Relaxed point defects in ZnBeSe2 (Pmc21)

Each is one defect in a periodic cell, named by the atoms that it adds and removes. Nearby atoms may have rearranged, and its site needn't be the most stable one. Unless it was free, the lattice is the bulk crystal's, which may come from another functional.

One interstitial Be atom (Be33Se64Zn32, charge +1, atomic moments summing to 0.5 μB), loosely relaxed in r2SCAN:
129
Lattice="-7.6086 0 6.2791 7.6086 0 6.2791 0 26.6157 0" pbc="T T T"
Zn 0.005 1.187 0.027
Zn -0.002 7.832 0.022
Zn 0.001 14.446 0.036
Se -1.903 10.952 2.248
Se 1.902 10.953 2.247
Se 1.891 17.579 2.245
Se -1.902 4.731 2.256
Se 1.901 4.731 2.258
Se -1.9 17.577 2.259
Se -0.002 21.06 2.251
Se 0.007 1.147 2.432
Se -1.891 24.12 2.411
Se 0 7.829 2.474
Se -0.002 14.489 2.474
Se 1.89 24.141 2.495
Zn -1.903 2.467 3.139
Be -0.001 5.692 3.118
Be -1.902 8.902 3.135
Be 1.902 8.903 3.135
Be -1.904 15.524 3.148
Be 1.898 15.519 3.147
Be -1.9 22.004 3.099
Zn 1.905 2.471 3.154
Zn -3.804 12.138 3.179
Zn -0.001 12.138 3.177
Zn 3.804 12.138 3.179
Zn 3.804 18.613 3.235
Zn -3.804 18.779 3.152
Zn -0.004 18.779 3.163
Be 1.836 21.982 3.169
Zn -0.144 25.524 3.247
Zn 3.804 25.55 3.264
Se -3.804 5.548 5.403
Se 3.804 5.538 5.403
Se 0.004 5.553 5.406
Se -5.706 9.023 5.385
Se -1.903 9.024 5.385
Se 1.905 9.024 5.385
Se 5.704 9.024 5.385
Se -5.707 15.654 5.394
Se -1.902 15.654 5.394
Se 1.902 15.655 5.394
Se 5.706 15.656 5.394
Se -5.721 21.859 5.367
Se -1.888 21.859 5.367
Se 1.901 21.879 5.415
Se 5.708 21.88 5.414
Se -3.805 25.61 5.493
Se -5.733 2.509 5.559
Se -1.876 2.509 5.559
Se 1.888 2.479 5.566
Se 5.721 2.479 5.566
Se -3.805 12.113 5.617
Se 0 12.113 5.614
Se 3.804 12.113 5.616
Se -3.804 18.765 5.604
Se 0.004 18.769 5.61
Se 3.804 18.774 5.639
Se -0.064 25.453 5.619
Se 3.804 25.506 5.627
Be -3.804 20.924 6.182
Be -0.005 20.902 6.241
Zn -0.006 1.187 6.306
Zn -3.804 1.295 6.269
Zn 3.804 1.253 6.315
Be -5.713 4.624 6.255
Be -1.895 4.624 6.255
Be 1.9 4.608 6.255
Be 5.709 4.608 6.255
Zn -3.804 7.828 6.302
Zn 0.002 7.832 6.301
Zn 3.804 7.823 6.299
Be -5.707 11.063 6.279
Be -1.902 11.063 6.279
Be 1.903 11.063 6.28
Be 5.706 11.063 6.28
Zn -3.804 14.447 6.315
Zn -0.001 14.446 6.315
Zn 3.804 14.446 6.316
Be -5.704 17.696 6.265
Be -1.905 17.696 6.266
Be 1.893 17.687 6.292
Be 5.715 17.687 6.292
Be 3.804 20.918 6.258
Zn -5.547 24.129 6.267
Zn -2.062 24.128 6.267
Zn 1.879 24.184 6.261
Zn 5.729 24.184 6.261
Be -3.804 23.248 7.995
Se -1.901 4.731 8.538
Se 1.901 4.731 8.535
Se -1.903 10.953 8.526
Se 1.903 10.952 8.527
Se -1.891 17.579 8.524
Se 1.9 17.577 8.537
Se -3.804 21.067 8.523
Se 0.003 21.06 8.53
Se 3.804 21.07 8.535
Se -0.006 1.147 8.711
Se -3.804 1.162 8.68
Se 3.804 1.15 8.703
Se 1.891 24.12 8.69
Se -3.805 7.829 8.756
Se -0.001 7.829 8.753
Se 3.804 7.83 8.753
Se -3.805 14.491 8.753
Se 0.002 14.489 8.753
Se 3.804 14.488 8.753
Se -1.89 24.141 8.774
Zn -1.905 2.471 9.433
Zn 1.903 2.467 9.418
Be -3.804 5.69 9.396
Be 0 5.692 9.398
Be 3.804 5.692 9.394
Be -1.902 8.903 9.414
Be 1.902 8.902 9.414
Be -1.899 15.519 9.426
Be 1.904 15.524 9.427
Zn 0.004 18.779 9.442
Be -1.835 21.981 9.448
Be 1.9 22.004 9.378
Zn 3.804 25.437 9.375
Zn 0 12.138 9.456
Zn 0.144 25.524 9.527
Se -0.004 5.553 11.685
Se -0.001 12.113 11.893
Se -0.004 18.769 11.889
Se 0.064 25.453 11.898
Be 0.005 20.902 12.52

Se in place of one Zn atom (Be32Se65Zn31, charge +2), relaxed in r2SCAN:
128
Lattice="-7.6086 0 6.2791 7.6086 0 6.2791 0 26.6157 0" pbc="T T T"
Zn 0 7.898 0.029
Zn 0 14.475 0.023
Se -1.904 10.96 2.24
Se 1.904 10.96 2.24
Se -1.902 17.578 2.237
Se 1.903 17.578 2.237
Se -1.9 4.765 2.278
Se 1.898 4.766 2.278
Se 0 21.065 2.261
Se -0.001 1.131 2.399
Se -1.93 24.102 2.429
Se 1.933 24.101 2.431
Se -0.001 7.846 2.473
Se 0 14.493 2.456
Zn -1.967 2.505 3.125
Zn 1.965 2.505 3.125
Be -0.001 5.74 3.143
Be -1.905 8.933 3.13
Be 1.904 8.933 3.129
Be -1.901 15.533 3.13
Be 1.901 15.533 3.131
Zn -3.805 18.755 3.148
Zn 0 18.759 3.147
Zn 3.806 18.754 3.148
Be -1.906 21.959 3.121
Be 1.908 21.958 3.119
Zn 0.001 25.288 3.13
Zn -3.805 12.167 3.167
Zn 0 12.164 3.166
Zn 3.805 12.167 3.167
Zn -3.825 25.371 3.168
Zn 3.827 25.372 3.167
Se -3.803 5.556 5.407
Se -0.001 5.555 5.412
Se 3.8 5.557 5.407
Se -5.709 9.041 5.376
Se -1.9 9.033 5.376
Se 1.899 9.033 5.376
Se 5.708 9.041 5.376
Se -5.705 15.661 5.375
Se -1.899 15.661 5.375
Se 1.9 15.661 5.375
Se 5.706 15.66 5.375
Se -5.698 21.833 5.378
Se 5.7 21.83 5.381
Se -1.898 21.874 5.397
Se 1.9 21.876 5.395
Se 0.002 25.521 5.528
Se -1.884 2.471 5.553
Se 1.883 2.471 5.552
Se -5.581 2.614 5.57
Se 5.578 2.616 5.569
Se -3.803 12.124 5.604
Se 0 12.117 5.603
Se 3.802 12.124 5.604
Se -3.799 18.764 5.597
Se 0.001 18.777 5.596
Se 3.8 18.765 5.597
Se -3.813 25.481 5.563
Se 3.815 25.481 5.562
Be -1.892 4.618 6.248
Be 1.891 4.618 6.249
Zn -1.89 24.143 6.242
Zn 1.895 24.144 6.243
Zn -3.735 1.132 6.34
Zn 3.734 1.133 6.339
Zn 0 1.174 6.347
Be -5.719 4.756 6.304
Be 5.717 4.757 6.303
Zn -3.805 7.896 6.301
Zn 0 7.868 6.297
Zn 3.803 7.896 6.301
Be -5.704 11.098 6.274
Be -1.903 11.092 6.276
Be 1.902 11.092 6.275
Be 5.704 11.097 6.274
Zn -3.802 14.475 6.302
Zn 0 14.469 6.302
Zn 3.803 14.475 6.303
Be -5.705 17.697 6.269
Be -1.896 17.697 6.268
Be 1.898 17.697 6.269
Be 5.706 17.696 6.269
Be -3.792 20.882 6.252
Be 0.002 20.898 6.255
Be 3.792 20.882 6.252
Zn -5.61 24.042 6.306
Zn 5.612 24.041 6.304
Se -1.9 4.737 8.534
Se 1.898 4.737 8.535
Se -1.902 10.96 8.52
Se 1.901 10.96 8.519
Se -1.901 17.577 8.516
Se 1.901 17.577 8.517
Se -3.801 21.054 8.534
Se 0 21.065 8.538
Se 3.804 21.055 8.535
Se -3.803 1.113 8.733
Se 3.802 1.113 8.733
Se -3.801 7.84 8.747
Se 0 7.839 8.747
Se 3.8 7.84 8.747
Se -3.804 14.497 8.736
Se 0 14.494 8.736
Se 3.805 14.497 8.737
Se -1.896 24.12 8.67
Se 1.898 24.12 8.672
Se -0.001 1.107 8.778
Zn -1.904 2.47 9.36
Zn 1.902 2.469 9.36
Be -3.789 5.728 9.396
Be -0.001 5.723 9.387
Be 3.788 5.728 9.396
Be -1.9 8.931 9.405
Be 1.899 8.932 9.405
Zn 0 12.165 9.447
Be -1.901 15.533 9.409
Be 1.902 15.533 9.41
Zn 0 18.762 9.425
Be -1.902 21.979 9.376
Be 1.904 21.978 9.374
Zn 0.001 25.351 9.436
Se 0 5.581 11.688
Se 0 12.124 11.884
Se 0 18.767 11.874
Se 0.001 25.23 11.851
Se -0.001 1.22 12.484
Be 0.002 20.882 12.538

Se in place of one Zn atom (Be32Se65Zn31, charge +1, atomic moments summing to 0.7 μB), relaxed in r2SCAN:
128
Lattice="-7.6086 0 6.2791 7.6086 0 6.2791 0 26.6157 0" pbc="T T T"
Zn -0.001 7.897 0.027
Zn 0 14.473 0.027
Se -1.903 10.96 2.244
Se 1.902 10.96 2.244
Se -1.901 17.579 2.242
Se 1.901 17.58 2.242
Se -1.9 4.741 2.281
Se 1.899 4.741 2.28
Se 0.001 21.063 2.263
Se -1.911 24.105 2.449
Se -0.001 1.104 2.47
Se -0.001 7.841 2.473
Se 0.001 14.494 2.462
Se 1.913 24.105 2.45
Zn -1.883 2.442 3.132
Zn 1.881 2.442 3.133
Be -0.001 5.714 3.133
Be -1.901 8.924 3.133
Be 1.9 8.924 3.133
Be -1.901 15.538 3.132
Be 1.902 15.538 3.132
Be -1.902 21.981 3.127
Be 1.905 21.981 3.127
Zn 0.001 25.375 3.148
Zn -3.804 12.162 3.169
Zn 0 12.16 3.168
Zn 3.804 12.162 3.169
Zn -3.804 18.771 3.153
Zn 0 18.777 3.153
Zn 3.805 18.771 3.153
Zn -3.818 25.373 3.171
Zn 3.819 25.373 3.17
Se -0.001 5.545 5.409
Se -3.801 5.577 5.406
Se 3.799 5.578 5.406
Se -5.703 9.05 5.379
Se -1.895 9.04 5.382
Se 1.894 9.04 5.382
Se 5.702 9.049 5.379
Se -5.706 15.658 5.378
Se -1.899 15.657 5.378
Se 1.9 15.657 5.378
Se 5.707 15.658 5.378
Se -5.692 21.829 5.391
Se 5.694 21.831 5.391
Se -1.9 21.875 5.404
Se 1.902 21.874 5.404
Se -5.573 2.637 5.507
Se 5.571 2.638 5.507
Se -1.906 2.48 5.571
Se 1.904 2.48 5.572
Se -3.801 12.126 5.607
Se 0 12.124 5.606
Se 3.801 12.126 5.607
Se -3.795 18.761 5.605
Se 0.001 18.776 5.605
Se 3.797 18.761 5.605
Se -3.826 25.472 5.57
Se 0.001 25.496 5.556
Se 3.828 25.472 5.57
Zn -3.767 1.133 6.339
Zn 3.767 1.134 6.339
Zn -0.001 1.177 6.319
Be -1.903 4.615 6.251
Be 1.902 4.615 6.251
Be -5.711 4.738 6.302
Be 5.709 4.739 6.303
Zn -0.001 7.841 6.297
Zn -3.8 7.881 6.301
Zn 3.799 7.882 6.301
Be -5.704 11.095 6.276
Be -1.9 11.088 6.277
Be 1.899 11.088 6.277
Be 5.703 11.095 6.276
Zn -3.802 14.474 6.306
Zn 0.001 14.47 6.307
Zn 3.803 14.474 6.306
Be -5.703 17.699 6.271
Be -1.896 17.698 6.272
Be 1.897 17.698 6.272
Be 5.704 17.699 6.272
Be -3.793 20.889 6.255
Be 0.001 20.91 6.258
Be 3.795 20.889 6.255
Zn -5.64 24.054 6.325
Zn 5.646 24.057 6.323
Zn -1.897 24.159 6.255
Zn 1.899 24.159 6.255
Se -1.9 4.752 8.528
Se 1.898 4.751 8.527
Se -1.903 10.961 8.523
Se 1.902 10.961 8.523
Se -1.9 17.579 8.522
Se 1.901 17.579 8.522
Se -3.806 21.054 8.541
Se 0.001 21.062 8.544
Se 3.808 21.054 8.541
Se -3.826 1.107 8.726
Se -0.001 1.093 8.742
Se 3.824 1.107 8.726
Se -0.001 7.843 8.748
Se -3.804 14.495 8.741
Se 0 14.494 8.742
Se 3.805 14.496 8.741
Se -1.906 24.107 8.679
Se 1.908 24.107 8.679
Se -3.806 7.843 8.75
Se 3.805 7.843 8.75
Zn -1.916 2.456 9.307
Zn 1.915 2.456 9.306
Be -3.802 5.714 9.392
Be -0.001 5.717 9.391
Be 3.799 5.715 9.392
Be -1.902 8.924 9.408
Be 1.901 8.924 9.409
Zn 0 12.16 9.448
Be -1.902 15.538 9.411
Be 1.902 15.538 9.411
Zn 0 18.776 9.433
Be -1.907 21.986 9.388
Be 1.909 21.986 9.387
Zn 0.001 25.326 9.467
Se -0.001 5.591 11.696
Se 0 12.125 11.885
Se 0.001 18.763 11.885
Se 0.004 25.222 11.864
Se -0.001 1.298 12.133
Be 0.001 20.893 12.536

Se in place of one Be atom (Be31Se65Zn32, charge +2), relaxed in r2SCAN:
128
Lattice="-7.6086 0 6.2791 7.6086 0 6.2791 0 26.6157 0" pbc="T T T"
Zn -0.008 1.131 0.038
Zn 0.001 14.497 0.021
Se -1.904 10.976 2.238
Se 1.903 10.97 2.242
Se -1.903 17.593 2.235
Se 1.902 17.592 2.235
Se -1.907 4.704 2.251
Se 1.903 4.734 2.274
Se 0.001 21.068 2.261
Se -0.03 1.095 2.442
Se -0.004 7.854 2.436
Se -1.903 24.114 2.421
Se 1.901 24.119 2.418
Se 0.001 14.514 2.454
Zn 1.897 2.401 2.95
Be -0.03 5.724 2.992
Be -1.899 8.95 3.108
Be 1.904 8.938 3.104
Be -1.902 15.559 3.13
Be 1.903 15.559 3.13
Be -1.902 21.985 3.112
Be 1.901 21.989 3.113
Zn -1.904 2.416 3.156
Be -3.73 5.732 3.15
Zn -3.806 12.2 3.163
Zn 0.001 12.198 3.162
Zn 3.805 12.199 3.163
Zn -3.805 18.783 3.153
Zn 0 18.783 3.152
Zn 3.804 18.782 3.153
Zn -3.801 25.35 3.179
Zn -0.001 25.355 3.168
Zn 3.803 25.355 3.168
Se -0.254 5.678 5.292
Se 4.062 5.683 5.291
Se -3.828 5.56 5.421
Se 1.903 9.045 5.364
Se -5.705 9.061 5.368
Se -1.912 9.07 5.361
Se 5.722 9.071 5.361
Se -5.707 15.673 5.374
Se -1.9 15.67 5.375
Se 1.902 15.67 5.375
Se 5.706 15.67 5.375
Se -5.708 21.878 5.395
Se -1.902 21.871 5.39
Se 1.902 21.877 5.394
Se 5.705 21.872 5.391
Se 1.896 2.251 5.463
Se -5.707 2.454 5.631
Se -1.914 2.479 5.573
Se 5.712 2.478 5.574
Se -3.806 12.139 5.598
Se 0.003 12.132 5.596
Se 3.805 12.133 5.598
Se -3.803 18.786 5.602
Se 0.001 18.787 5.602
Se 3.803 18.786 5.602
Se -0.004 25.449 5.567
Se 3.804 25.449 5.567
Se -3.803 25.466 5.574
Se 1.899 4.558 6.25
Zn -3.799 1.127 6.318
Zn 3.918 1.085 6.349
Be -5.709 4.582 6.255
Be -2.002 4.556 6.272
Be 5.801 4.558 6.269
Zn -3.81 7.888 6.263
Zn -0.011 7.964 6.315
Zn 3.819 7.965 6.314
Be -5.705 11.121 6.276
Be -1.905 11.134 6.274
Be 1.904 11.12 6.273
Be 5.713 11.133 6.274
Zn -3.805 14.499 6.299
Zn 0.001 14.491 6.3
Zn 3.804 14.493 6.299
Be -5.706 17.722 6.266
Be -1.901 17.719 6.267
Be 1.901 17.719 6.266
Be 5.706 17.72 6.266
Be -3.807 20.915 6.255
Be 0 20.915 6.257
Be 3.804 20.914 6.256
Zn -5.708 24.134 6.278
Zn -1.914 24.117 6.285
Zn 1.9 24.12 6.3
Zn 5.716 24.119 6.285
Zn -0.124 1.084 6.353
Se -1.897 4.703 8.53
Se -1.9 10.975 8.517
Se 1.902 10.964 8.519
Se -1.902 17.592 8.515
Se 1.902 17.591 8.514
Se -3.807 21.067 8.539
Se -0.001 21.069 8.541
Se 3.803 21.068 8.54
Se -3.784 1.095 8.723
Se -0.023 1.093 8.731
Se 3.821 1.094 8.727
Se 0.002 7.834 8.744
Se 3.804 7.831 8.743
Se -3.799 7.854 8.713
Se -3.805 14.514 8.732
Se 0 14.516 8.732
Se 3.805 14.515 8.731
Se -1.905 24.113 8.7
Se 1.902 24.118 8.709
Se 1.9 4.657 8.853
Be -3.771 5.726 9.275
Zn -1.908 2.415 9.437
Be -0.072 5.732 9.428
Be -1.904 8.95 9.388
Be 1.904 8.944 9.409
Zn 0.002 12.199 9.441
Be -1.903 15.559 9.409
Be 1.903 15.558 9.408
Zn 0.001 18.784 9.431
Be -1.905 21.984 9.391
Be 1.902 21.985 9.395
Zn 1.899 2.252 9.52
Zn -0.005 25.348 9.458
Se 0.021 5.562 11.699
Se 0.005 12.139 11.876
Se -0.001 18.786 11.881
Se -0.004 25.469 11.852
Zn 0.009 7.889 12.543
Be 0.001 20.915 12.535

Se in place of one Be atom (Be31Se65Zn32, charge +1, atomic moments summing to 0.7 μB), relaxed in r2SCAN:
128
Lattice="-7.6086 0 6.2791 7.6086 0 6.2791 0 26.6157 0" pbc="T T T"
Zn -0.01 1.157 0.03
Zn 0.001 14.485 0.022
Se -1.914 4.714 2.242
Se -1.901 10.983 2.229
Se 1.906 10.972 2.234
Se -1.902 17.596 2.238
Se 1.903 17.595 2.238
Se 1.907 4.744 2.286
Se 0.002 21.067 2.261
Se -0.02 1.091 2.43
Se 0.004 7.87 2.427
Se -1.902 24.107 2.416
Se 1.905 24.118 2.415
Se 0.002 14.515 2.457
Zn 1.913 2.414 2.959
Be -0.04 5.731 2.991
Zn -1.893 2.431 3.149
Be -1.895 8.946 3.105
Be 1.913 8.929 3.111
Be -1.901 15.558 3.128
Be 1.904 15.559 3.129
Be -1.903 21.992 3.113
Be 1.902 22 3.114
Be -3.718 5.744 3.174
Zn -3.804 12.184 3.157
Zn 0.004 12.182 3.156
Zn 3.806 12.182 3.156
Zn -3.805 18.791 3.153
Zn 0.001 18.79 3.153
Zn 3.804 18.791 3.153
Zn -3.795 25.369 3.172
Zn -0.001 25.366 3.165
Zn 3.806 25.372 3.17
Se -0.304 5.738 5.256
Se 4.015 5.651 5.311
Se 1.925 2.12 5.414
Se -3.839 5.575 5.443
Se 1.919 9.044 5.367
Se -5.701 9.063 5.362
Se -1.914 9.088 5.358
Se 5.718 9.081 5.36
Se -5.708 15.673 5.375
Se -1.899 15.671 5.375
Se 1.905 15.673 5.375
Se 5.707 15.672 5.375
Se -5.707 21.884 5.398
Se -1.908 21.858 5.393
Se 1.903 21.874 5.395
Se 5.709 21.863 5.393
Se -5.698 2.458 5.64
Se -1.882 2.494 5.567
Se 5.723 2.486 5.557
Se -3.806 12.149 5.593
Se 0.007 12.137 5.593
Se 3.806 12.137 5.593
Se -3.807 18.781 5.604
Se 0 18.783 5.604
Se 3.805 18.782 5.604
Se -0.027 25.401 5.565
Se 3.816 25.436 5.573
Se -3.804 25.476 5.567
Be 5.742 4.598 6.243
Zn -0.083 1.062 6.313
Zn -3.767 1.163 6.298
Be -5.717 4.598 6.274
Be -1.991 4.601 6.255
Zn -3.801 7.887 6.28
Zn 3.835 7.876 6.284
Zn -0.008 7.969 6.314
Be -5.701 11.109 6.266
Be -1.906 11.128 6.264
Be 1.909 11.1 6.264
Be 5.715 11.121 6.263
Zn -3.805 14.49 6.3
Zn 0.004 14.483 6.302
Zn 3.805 14.482 6.301
Be -5.707 17.717 6.267
Be -1.902 17.718 6.267
Be 1.902 17.719 6.267
Be 5.708 17.719 6.267
Be -3.81 20.915 6.252
Be 0.001 20.917 6.253
Be 3.804 20.917 6.254
Zn -1.939 24.113 6.285
Zn 1.903 24.134 6.295
Zn 5.723 24.122 6.279
Zn -5.709 24.161 6.273
Zn 3.94 1.096 6.35
Se 1.514 4.335 6.412
Se -1.873 4.72 8.524
Se -1.898 10.979 8.509
Se 1.908 10.966 8.511
Se -1.902 17.596 8.517
Se 1.903 17.595 8.516
Se -3.806 21.068 8.539
Se 0.001 21.068 8.539
Se 3.802 21.069 8.539
Se -3.767 1.093 8.701
Se 0.001 1.102 8.708
Se 3.821 1.103 8.731
Se 0.008 7.834 8.747
Se 3.818 7.845 8.737
Se -3.791 7.856 8.722
Se -3.803 14.515 8.735
Se 0.002 14.513 8.738
Se 3.804 14.516 8.735
Se -1.905 24.111 8.701
Se 1.904 24.121 8.708
Se 1.943 4.699 8.904
Zn -1.892 2.43 9.417
Be -3.745 5.723 9.351
Be -1.899 8.942 9.393
Be 1.914 8.931 9.4
Zn 0.006 12.18 9.434
Be -1.901 15.559 9.408
Be 1.903 15.559 9.407
Zn 0.001 18.791 9.432
Be -1.902 21.994 9.394
Be 1.901 22 9.397
Zn -0.005 25.375 9.448
Zn 1.904 2.303 9.526
Be -0.038 5.717 9.461
Se 0.012 5.566 11.726
Se -0.006 25.473 11.844
Se 0.009 12.142 11.87
Se 0.002 18.785 11.883
Zn 0.003 7.884 12.535
Be 0.004 20.919 12.532

Zn in place of one Se atom (Be32Se63Zn33, charge +2), relaxed in r2SCAN:
128
Lattice="-7.6086 0 6.2791 7.6086 0 6.2791 0 26.6157 0" pbc="T T T"
Zn 0 7.865 0.002
Zn 0 14.473 0.024
Se -1.882 4.78 2.235
Se 1.881 4.78 2.233
Se -1.904 10.957 2.236
Se 1.903 10.956 2.237
Se -1.9 17.587 2.237
Se 1.9 17.586 2.237
Se 0 21.071 2.26
Se -1.964 24.096 2.392
Se 1.964 24.096 2.391
Zn 0.014 1.008 2.525
Se 0 7.847 2.455
Se -0.001 14.498 2.46
Be 0 5.75 3.139
Be -1.905 8.928 3.124
Be 1.905 8.927 3.125
Be -1.904 15.536 3.131
Be 1.903 15.535 3.131
Be -1.915 21.948 3.118
Be 1.913 21.948 3.118
Zn -2.116 2.636 3.189
Zn 2.118 2.638 3.192
Zn -3.807 12.159 3.164
Zn 0 12.16 3.163
Zn 3.806 12.159 3.164
Zn -3.806 18.757 3.15
Zn 0 18.761 3.151
Zn 3.805 18.758 3.15
Zn -3.826 25.381 3.198
Zn 3.825 25.381 3.197
Zn 0 24.998 3.257
Se -3.802 5.547 5.394
Se 3.802 5.547 5.395
Se -0.002 5.555 5.408
Se -5.706 9.032 5.372
Se -1.904 9.035 5.371
Se 1.903 9.036 5.372
Se 5.706 9.031 5.372
Se -5.707 15.667 5.376
Se -1.902 15.665 5.375
Se 1.902 15.667 5.376
Se 5.706 15.666 5.376
Se -5.709 21.873 5.388
Se -1.9 21.884 5.395
Se 1.899 21.884 5.396
Se 5.708 21.873 5.387
Se -5.683 2.486 5.601
Se -1.881 2.477 5.55
Se 1.88 2.477 5.553
Se 5.682 2.485 5.6
Se -3.805 12.125 5.601
Se -0.001 12.124 5.6
Se 3.805 12.124 5.601
Se -3.803 18.784 5.599
Se -0.001 18.781 5.599
Se 3.803 18.784 5.599
Se -3.796 25.484 5.585
Se -0.001 25.502 5.556
Se 3.796 25.485 5.583
Be -5.711 4.644 6.226
Be -1.898 4.633 6.249
Be 1.896 4.634 6.247
Be 5.71 4.643 6.228
Zn -5.684 24.119 6.245
Zn 5.682 24.118 6.246
Zn -3.78 1.173 6.295
Zn -0.001 1.185 6.325
Zn 3.78 1.172 6.295
Zn -3.803 7.867 6.282
Zn 0 7.876 6.288
Zn 3.803 7.867 6.283
Be -5.707 11.09 6.27
Be -1.903 11.091 6.27
Be 1.902 11.092 6.27
Be 5.706 11.09 6.27
Zn -3.805 14.473 6.303
Zn 0 14.472 6.303
Zn 3.804 14.473 6.303
Be -5.705 17.704 6.267
Be -1.902 17.702 6.268
Be 1.901 17.704 6.268
Be 5.705 17.703 6.267
Be -3.804 20.903 6.251
Be -0.001 20.901 6.253
Be 3.803 20.903 6.251
Zn -1.909 24.134 6.289
Zn 1.908 24.134 6.289
Se -1.908 4.714 8.537
Se 1.908 4.711 8.535
Se -1.901 10.953 8.515
Se 1.901 10.951 8.515
Se -1.899 17.587 8.516
Se 1.898 17.587 8.516
Se -3.795 21.064 8.536
Se 0 21.073 8.534
Se 3.793 21.063 8.536
Se -3.85 1.101 8.706
Se 0.001 1.118 8.725
Se 3.849 1.101 8.705
Se -3.802 7.836 8.734
Se -0.002 7.823 8.735
Se 3.802 7.837 8.734
Se -3.802 14.497 8.739
Se 0 14.495 8.739
Se 3.802 14.496 8.74
Se -1.885 24.138 8.712
Se 1.883 24.138 8.711
Zn -1.91 2.45 9.421
Zn 1.911 2.448 9.422
Be -3.784 5.729 9.393
Be 0.001 5.703 9.384
Be 3.783 5.729 9.392
Be -1.897 8.921 9.403
Be 1.895 8.919 9.403
Zn 0 12.158 9.443
Be -1.901 15.537 9.41
Be 1.901 15.537 9.41
Zn 0 18.771 9.431
Be -1.896 21.988 9.387
Be 1.895 21.988 9.387
Zn -0.001 25.406 9.476
Se -0.001 5.548 11.67
Se -0.001 12.124 11.88
Se 0 18.78 11.881
Se -0.002 25.478 11.916
Zn 0 1.196 12.327
Be -0.001 20.899 12.532

Zn in place of one Se atom (Be32Se63Zn33, charge -2), relaxed in r2SCAN:
128
Lattice="-7.6086 0 6.2791 7.6086 0 6.2791 0 26.6157 0" pbc="T T T"
Zn 0.006 14.457 0.031
Be 0.002 20.947 0.001
Zn -0.331 1.444 0.3
Se -1.899 4.808 2.178
Se 1.924 4.817 2.218
Se -1.9 10.969 2.234
Se 1.916 10.969 2.23
Se -1.903 17.57 2.264
Se 1.903 17.57 2.263
Se 0.003 21.034 2.297
Zn 0.426 0.719 2.398
Se 0.007 7.889 2.447
Se 0.003 14.49 2.471
Se 1.985 23.945 2.454
Se -1.885 24.071 2.472
Zn -1.118 2.49 2.701
Be 0.01 5.714 3.042
Be -1.904 8.903 3.117
Be 1.918 8.908 3.116
Be -1.901 15.541 3.141
Be 1.906 15.541 3.141
Zn -3.805 12.141 3.159
Zn 0.009 12.14 3.16
Zn 3.821 12.142 3.16
Zn -3.808 18.795 3.172
Zn -0.002 18.79 3.176
Zn 3.826 18.759 3.176
Be 1.954 21.921 3.156
Be -1.915 22.011 3.154
Zn 0.115 25.263 3.239
Zn -3.713 25.506 3.198
Zn 3.719 25.498 3.172
Zn 1.306 2.684 3.442
Se 5.548 2.589 5.38
Se -3.806 5.515 5.371
Se -0.005 5.525 5.357
Se 3.76 5.592 5.367
Se -5.702 9.026 5.372
Se -1.9 9.023 5.37
Se 1.894 9.043 5.371
Se 5.709 9.038 5.368
Se -5.703 15.658 5.392
Se -1.897 15.66 5.391
Se 1.904 15.662 5.393
Se 5.713 15.656 5.392
Se -5.707 21.896 5.442
Se -1.911 21.882 5.443
Se 1.912 21.877 5.448
Se 5.703 21.894 5.447
Se -1.94 2.443 5.457
Se -5.827 2.464 5.556
Se -3.796 12.121 5.6
Se -0.001 12.123 5.6
Se 3.809 12.123 5.602
Se -3.805 18.772 5.626
Se 0.001 18.778 5.635
Se 3.81 18.771 5.632
Se -3.834 25.502 5.614
Se 3.795 25.502 5.593
Se -0.032 25.427 5.667
Se 1.917 2.482 5.775
Be -1.901 4.505 6.207
Be -5.72 4.55 6.222
Be 5.65 4.633 6.188
Zn -0.078 1.207 6.323
Zn -3.862 1.268 6.335
Be 1.895 4.588 6.304
Zn -3.8 7.759 6.255
Zn 0.001 7.764 6.255
Zn 3.797 7.816 6.276
Be -1.896 11.048 6.262
Be -5.696 11.053 6.259
Be 1.901 11.062 6.261
Be 5.713 11.058 6.262
Zn -3.799 14.459 6.309
Zn 0.004 14.46 6.309
Zn 3.807 14.461 6.308
Be -5.705 17.715 6.288
Be -1.9 17.716 6.29
Be 1.905 17.718 6.292
Be 5.711 17.713 6.291
Be -3.805 20.938 6.281
Be 3.807 20.941 6.289
Be 0.001 20.953 6.284
Zn -5.775 24.25 6.332
Zn 1.901 24.219 6.344
Zn 5.731 24.241 6.327
Zn 3.855 1.198 6.42
Zn -1.949 24.204 6.355
Se -1.913 4.725 8.483
Se 1.907 10.95 8.51
Se -1.886 10.963 8.512
Se -1.875 17.565 8.542
Se 1.893 17.583 8.545
Se 1.908 4.716 8.56
Se -3.759 20.995 8.577
Se 3.794 21.049 8.58
Se 0.005 21.106 8.576
Se -0.038 1.111 8.731
Se -4.155 1.186 8.73
Se 0.002 7.827 8.721
Se 3.803 7.841 8.734
Se -3.785 7.864 8.716
Se 3.804 14.492 8.75
Se 4.087 1.209 8.788
Se -3.795 14.492 8.751
Se 0.01 14.485 8.751
Se -1.941 24.15 8.772
Se 1.955 24.163 8.765
Zn -2.082 2.363 9.267
Be -3.805 5.694 9.345
Zn 1.999 2.335 9.425
Be -0.003 5.643 9.364
Be 3.805 5.656 9.371
Be -1.89 8.896 9.39
Be 1.904 8.882 9.397
Zn 0.016 12.14 9.441
Be -1.887 15.538 9.42
Be 1.903 15.549 9.42
Zn 0.002 18.846 9.448
Be -1.913 22.053 9.447
Be 1.917 22.065 9.443
Zn -0.002 25.404 9.509
Se -0.019 5.553 11.642
Se 0.009 12.12 11.879
Se 0.002 18.779 11.906
Se -0.03 25.555 11.883
Zn -0.001 7.791 12.545
